Relaxed surfaces of Ra2PN2O2H (P212121)

Miller indices refer to the conventional cell with roughly a = 7.9 Å, b = 5.9 Å, c = 10.4 Å. A slab's termination, or an adsorbate's site, needn't be the most stable one. Unless it was free, the lattice is the bulk crystal's, which may come from another functional.

A (001) slab (8 H, 16 N, 16 O, 8 P and 16 Ra atoms), relaxed in r2SCAN+rVV10:
64
Lattice="6.0052 0 0 0 7.8861 0 0 0 35.4631" pbc="T T F"
H 4.551 3.913 7.893
Ra 1.579 3.567 8.109
N 3.185 1.451 8.542
O 5.854 1.484 8.516
N 4.633 3.781 8.909
P 4.513 2.093 9.086
Ra 4.564 6.792 9.139
O 1.549 6.087 9.265
O 4.662 1.79 10.652
Ra 1.549 1.185 10.782
P 1.485 5.801 10.813
N 1.586 4.14 10.896
O 2.853 6.417 11.393
N 0.235 6.483 11.524
H 1.686 3.778 11.851
Ra 4.539 4.124 11.933
Ra 4.469 0.144 13.16
H 1.319 7.781 13.247
N 2.779 2.565 13.525
O 0.147 2.49 13.624
N 1.422 0.255 14.201
P 1.513 1.921 14.221
Ra 1.444 5.206 14.36
O 4.437 5.587 14.527
O 1.431 2.31 15.762
Ra 4.448 2.686 15.921
P 4.515 5.98 16.068
N 4.428 7.641 16.079
O 3.148 5.413 16.668
N 5.775 5.33 16.772
H 4.314 0.116 17.034
Ra 1.458 7.765 17.111
Ra 1.544 3.822 18.352
H 4.694 4.059 18.429
N 3.232 1.387 18.691
O 5.859 1.47 18.795
P 4.492 2.037 19.396
N 4.579 3.698 19.384
Ra 4.56 6.629 19.542
O 1.572 6.253 19.701
O 4.571 1.644 20.936
Ra 1.559 1.263 21.103
P 1.49 5.864 21.242
N 1.581 4.198 21.262
O 2.856 6.433 21.839
N 0.224 6.508 21.938
H 1.684 3.838 22.217
Ra 4.539 4.087 22.304
Ra 4.469 0.181 23.53
H 1.316 7.721 23.612
N 2.768 2.539 23.939
O 0.15 2.474 24.07
N 1.417 0.197 24.567
P 1.517 1.858 24.65
Ra 1.454 5.128 24.681
O 4.346 5.734 24.811
O 1.454 2.144 26.198
Ra 4.444 2.849 26.324
P 4.495 6.036 26.377
N 4.375 7.724 26.555
O 3.154 5.427 26.947
N 5.823 5.394 26.921
Ra 1.424 7.51 27.354
H 4.457 7.856 27.57

A (100) slab (8 H, 16 N, 16 O, 8 P and 16 Ra atoms), relaxed in r2SCAN+rVV10:
64
Lattice="6.0052 0 0 0 10.408 0 0 0 31.911" pbc="T T F"
H 0.493 4.007 8.132
Ra 1.53 0.542 8.186
N 0.932 3.185 8.54
Ra 1.821 6.83 9.454
N 3.186 9.393 9.453
O 5.816 9.685 9.588
O 4.831 7.335 9.688
P 1.516 3.457 10.068
P 4.554 8.836 10.063
N 2.816 4.304 10.366
O 1.69 1.926 10.54
Ra 4.543 1.975 10.722
O 0.302 4.02 10.94
N 4.606 8.82 11.741
Ra 1.577 9.772 11.937
H 1.611 5.837 11.958
Ra 4.601 5.848 12.037
H 4.666 9.777 12.109
N 1.652 6.82 12.25
Ra 1.524 3.334 13.346
N 5.85 0.963 13.42
O 3.218 0.988 13.498
O 4.443 3.173 13.603
P 1.547 6.843 13.924
P 4.564 1.644 14.036
O 1.632 8.375 14.335
N 0.273 6.134 14.534
O 2.911 6.236 14.48
Ra 4.608 8.575 14.663
N 4.472 1.665 15.698
Ra 1.512 0.628 15.872
H 1.372 4.497 15.853
Ra 4.514 4.576 16.039
H 4.375 0.707 16.058
N 1.469 3.539 16.213
Ra 1.606 7.037 17.248
O 5.913 9.376 17.431
N 3.276 9.478 17.377
O 4.635 7.237 17.576
P 1.561 3.56 17.875
P 4.549 8.769 17.987
O 1.441 2.031 18.308
O 0.215 4.216 18.413
N 2.847 4.241 18.491
Ra 4.526 1.87 18.565
N 4.655 8.792 19.661
H 1.663 5.835 19.802
Ra 1.598 9.764 19.874
Ra 4.58 5.84 19.974
H 4.614 9.775 19.954
N 1.603 6.792 20.17
O 3.305 1.184 20.971
Ra 1.54 3.229 21.189
O 4.692 3.278 21.371
N 5.819 0.9 21.545
P 4.518 1.747 21.843
P 1.552 6.776 21.848
O 1.828 8.277 22.223
O 2.813 5.927 22.323
N 0.184 6.219 22.458
Ra 4.824 8.782 22.457
N 3.935 2.019 23.371
Ra 4.533 4.662 23.725
H 3.496 1.197 23.779

A (102) slab (12 H, 24 N, 24 O, 12 P and 24 Ra atoms), relaxed in r2SCAN+rVV10 with the first 34 atoms held:
96
Lattice="6.0052 0 0 0 18.8969 0 0 0 28.8394" pbc="T T F"
Ra 4.449 3.249 12.192
Ra 1.446 6.199 12.304
O 4.437 6.395 12.651
H 1.313 8.971 12.773
Ra 4.46 9.188 12.839
O 1.568 16.436 13.042
Ra 4.559 16.833 13.086
N 1.574 13.862 13.18
N 3.232 0.64 13.796
N 1.429 8.75 13.767
H 1.69 13.034 13.774
O 5.859 0.653 13.93
Ra 4.547 13.181 13.948
P 1.489 15.246 14.096
P 4.516 5.894 14.159
N 5.776 4.966 14.4
O 3.149 5.095 14.358
N 2.773 11.064 14.44
O 0.146 10.936 14.481
P 4.491 0.784 14.743
P 1.514 10.137 14.68
Ra 1.545 2.85 14.891
O 2.856 15.378 14.909
N 0.23 15.39 15.043
H 4.692 2.996 15.065
N 4.431 7.28 15.072
N 4.577 2.169 15.659
Ra 1.556 18.095 15.754
O 4.571 18.492 15.797
Ra 1.458 6.842 16
H 4.316 7.06 16.067
O 1.435 9.636 16.188
Ra 4.449 9.832 16.536
Ra 1.446 12.781 16.647
Ra 1.378 18.392 8.138
H 1.437 2.674 8.198
O 4.424 18.85 8.25
Ra 4.41 2.633 8.622
N 1.691 7.308 8.717
O 1.59 9.896 8.829
Ra 4.388 10.518 8.829
N 1.368 2.209 9.113
H 1.501 6.404 9.156
Ra 4.45 6.667 9.651
P 1.475 8.608 9.705
N 3.188 12.846 9.672
O 5.835 12.928 9.712
P 4.505 18.265 9.732
O 0.151 4.354 10.038
N 5.828 17.442 10.01
O 3.143 17.485 9.958
N 2.844 4.323 10.105
P 1.491 3.516 10.22
P 4.491 13.099 10.517
Ra 1.565 14.995 10.511
N 4.381 0.783 10.648
O 2.828 8.71 10.627
N 0.18 8.627 10.653
H 4.629 15.28 10.669
Ra 1.498 11.424 11.352
N 4.577 14.536 11.377
H 4.329 0.557 11.649
O 4.625 11.919 11.614
O 1.319 2.89 11.662
Ra 1.476 0.197 11.751
Ra 4.478 15.834 17.088
O 1.622 4.112 17.225
O 4.322 13.14 17.178
H 1.326 15.474 17.191
N 1.575 1.494 17.462
Ra 4.5 4.607 17.487
H 1.626 0.751 18.17
O 5.83 7.321 18.213
N 3.182 7.403 18.186
N 1.378 15.248 18.191
Ra 4.568 1.036 18.328
P 1.489 2.931 18.323
P 4.494 12.515 18.619
N 5.847 11.707 18.735
O 3.154 11.677 18.801
N 2.826 17.486 18.829
O 0.14 17.443 18.882
O 2.832 3.102 19.128
P 4.478 7.422 19.135
P 1.503 16.662 19.107
N 0.185 3.185 19.167
Ra 1.447 9.364 19.188
H 4.503 9.626 19.683
N 4.371 13.822 19.727
Ra 1.385 5.512 20.01
O 4.592 6.134 20.01
N 4.693 8.722 20.122
Ra 1.408 13.398 20.217
H 4.439 13.356 20.642
O 1.422 16.077 20.59
Ra 4.38 16.535 20.702

A (210) slab (16 H, 32 N, 32 O, 16 P and 32 Ra atoms), relaxed in r2SCAN+rVV10 with the first 60 atoms held:
128
Lattice="10.408 0 0 0 14.3681 0 0 0 29.8292" pbc="T T F"
O 4.159 3.195 11.956
H 5.905 1.158 12.248
O 3.186 12.282 12.183
Ra 9.772 1.278 12.328
Ra 0.636 8.535 12.376
P 8.757 4.826 12.497
H 4.503 8.656 12.455
P 1.651 11.989 12.484
N 6.857 1.055 12.615
N 9.468 6.231 12.652
N 3.551 8.36 12.695
O 1.045 13.438 12.768
Ra 8.572 11.595 13.006
Ra 1.836 4.503 13.066
Ra 3.368 0.609 13.527
Ra 7.04 7.7 13.467
N 8.755 3.843 13.838
O 6.249 13.134 13.765
N 4.264 5.973 13.881
N 1.653 11.149 13.918
P 6.855 0.215 14.049
P 3.553 7.378 14.036
H 9.707 3.547 14.079
Ra 5.84 3.669 14.157
Ra 4.568 10.926 14.205
H 0.701 11.046 14.285
O 2.018 7.218 14.424
O 8.39 14.29 14.351
N 0.94 1.94 14.552
O 9.363 9.009 14.577
N 6.144 0.915 15.277
O 4.159 8.215 15.252
O 7.222 10.006 15.405
O 3.186 2.933 15.479
H 5.905 6.177 15.544
Ra 9.772 6.298 15.624
Ra 0.636 13.555 15.672
P 1.651 2.641 15.78
P 8.757 9.846 15.793
H 4.503 13.676 15.751
N 6.857 6.075 15.911
N 9.468 11.251 15.948
N 3.551 13.38 15.991
O 1.045 4.09 16.064
Ra 8.572 2.247 16.302
Ra 1.836 9.523 16.362
Ra 3.368 5.628 16.823
Ra 7.04 12.72 16.763
O 6.249 3.786 17.061
N 8.755 8.863 17.134
N 1.653 1.801 17.214
N 4.264 10.993 17.177
P 6.855 5.235 17.346
P 3.553 12.398 17.332
H 9.707 8.567 17.375
Ra 4.568 1.577 17.501
Ra 5.84 8.689 17.453
H 0.701 1.698 17.581
O 8.39 4.942 17.647
O 9.363 14.028 17.873
O 9.834 13.273 8.327
N 0.447 6.174 8.398
H 3.976 2.834 8.595
H 6.507 9.834 8.558
O 7.499 0.004 8.906
O 2.918 7.342 8.983
Ra 0.845 3.622 9.082
Ra 9.614 10.754 9.129
P 1.428 6.985 9.314
P 8.998 14.181 9.297
N 6.501 10.41 9.4
N 3.851 3.359 9.459
N 9.74 1.201 9.573
O 0.784 8.423 9.693
Ra 8.666 6.729 9.853
Ra 1.772 14.028 9.856
Ra 7.016 2.382 10.099
Ra 3.407 9.717 10.228
N 4.343 0.896 10.623
O 6.153 8.06 10.558
P 3.66 2.318 10.737
N 8.837 13.205 10.697
Ra 4.431 5.893 10.825
N 1.641 6.155 10.799
P 6.738 9.522 10.772
Ra 5.96 13 10.751
O 8.313 9.24 10.992
H 9.775 12.877 10.965
O 2.095 2.158 11.085
H 0.701 5.935 11.153
N 0.965 11.301 11.215
O 9.368 4.011 11.256
N 6.146 10.268 12.03
O 7.223 4.991 12.086
O 2.019 12.233 17.743
N 0.942 6.955 17.799
N 6.169 5.922 18.614
O 4.164 13.212 18.573
O 7.299 0.698 18.744
H 5.905 11.289 18.676
O 3.109 7.983 18.837
H 4.571 4.347 18.864
N 6.845 11.068 19.03
Ra 9.635 11.331 19.004
P 8.864 0.538 19.093
N 3.633 4.019 19.132
Ra 0.756 4.224 19.078
P 1.534 7.702 19.057
N 9.547 1.96 19.206
O 0.949 9.164 19.271
Ra 8.611 7.506 19.601
Ra 1.812 0.474 19.73
Ra 6.976 3.196 19.974
Ra 3.462 10.494 19.976
O 5.988 8.801 20.136
N 4.536 1.654 20.256
N 1.297 6.814 20.429
N 9.055 13.865 20.37
P 3.794 3.043 20.532
P 6.632 10.238 20.515
Ra 4.41 6.469 20.701
Ra 6.049 13.602 20.747
O 8.122 9.881 20.846
O 2.295 2.852 20.923
H 9.18 0.022 21.234
H 1.303 7.39 21.271
N 5.651 11.05 21.431
O 4.63 3.951 21.502

A (001) slab (12 H, 24 N, 24 O, 12 P and 24 Ra atoms), relaxed in r2SCAN+rVV10 with the first 38 atoms held:
96
Lattice="6.0052 0 0 0 7.8861 0 0 0 45.8711" pbc="T T F"
N 5.776 5.33 16.792
H 4.316 0.109 17.031
Ra 1.458 7.778 17.095
Ra 1.545 3.835 18.368
H 4.692 4.052 18.432
N 3.232 1.387 18.671
O 5.859 1.472 18.776
P 4.491 2.029 19.382
N 4.577 3.689 19.384
Ra 4.559 6.625 19.568
O 1.568 6.269 19.75
O 4.571 1.617 20.917
Ra 1.556 1.262 21.099
N 1.574 4.197 21.283
P 1.489 5.857 21.285
O 2.856 6.415 21.891
N 0.23 6.499 21.996
H 1.69 3.834 22.235
Ra 4.547 4.052 22.299
Ra 4.46 0.109 23.572
H 1.313 7.777 23.636
N 2.773 2.556 23.875
O 0.146 2.471 23.98
N 1.429 0.254 24.588
P 1.514 1.914 24.586
Ra 1.446 5.205 24.772
O 4.437 5.56 24.954
O 1.435 2.326 26.121
Ra 4.449 2.681 26.303
P 4.516 5.972 26.489
N 4.431 7.632 26.487
O 3.149 5.415 27.095
N 5.776 5.33 27.2
H 4.316 0.109 27.439
Ra 1.458 7.778 27.503
Ra 1.545 3.835 28.776
H 4.692 4.052 28.84
N 3.232 1.387 29.079
H 4.55 3.916 7.897
Ra 1.579 3.57 8.11
N 3.185 1.453 8.543
O 5.854 1.485 8.516
N 4.635 3.783 8.912
P 4.514 2.094 9.088
Ra 4.567 6.793 9.143
O 1.551 6.09 9.269
O 4.665 1.79 10.653
Ra 1.55 1.182 10.781
P 1.488 5.8 10.817
N 1.589 4.139 10.896
O 2.855 6.416 11.398
N 0.237 6.48 11.528
H 1.691 3.776 11.85
Ra 4.543 4.123 11.936
Ra 4.471 0.139 13.163
H 1.322 7.78 13.245
N 2.78 2.566 13.52
O 0.147 2.489 13.62
N 1.424 0.257 14.199
P 1.514 1.923 14.216
Ra 1.448 5.203 14.367
O 4.445 5.574 14.538
O 1.431 2.317 15.756
Ra 4.45 2.685 15.923
P 4.519 5.976 16.077
N 4.433 7.636 16.076
O 3.15 5.412 16.677
O 5.858 1.469 29.194
P 4.489 2.033 29.794
N 4.575 3.693 29.795
Ra 4.558 6.628 29.948
O 1.571 6.26 30.115
O 4.562 1.631 31.333
Ra 1.555 1.26 31.504
N 1.579 4.2 31.672
P 1.489 5.867 31.655
O 2.855 6.433 32.251
N 0.223 6.509 32.351
H 1.681 3.837 32.626
Ra 4.537 4.082 32.708
Ra 4.465 0.18 33.935
H 1.311 7.719 34.021
N 2.766 2.537 34.344
O 0.148 2.473 34.473
N 1.414 0.196 34.975
P 1.515 1.857 35.054
Ra 1.452 5.125 35.09
O 4.343 5.733 35.218
O 1.451 2.147 36.602
Ra 4.441 2.85 36.728
P 4.494 6.037 36.784
N 4.373 7.726 36.959
N 5.823 5.396 37.328
O 3.153 5.428 37.356
Ra 1.424 7.513 37.761
H 4.458 7.86 37.974
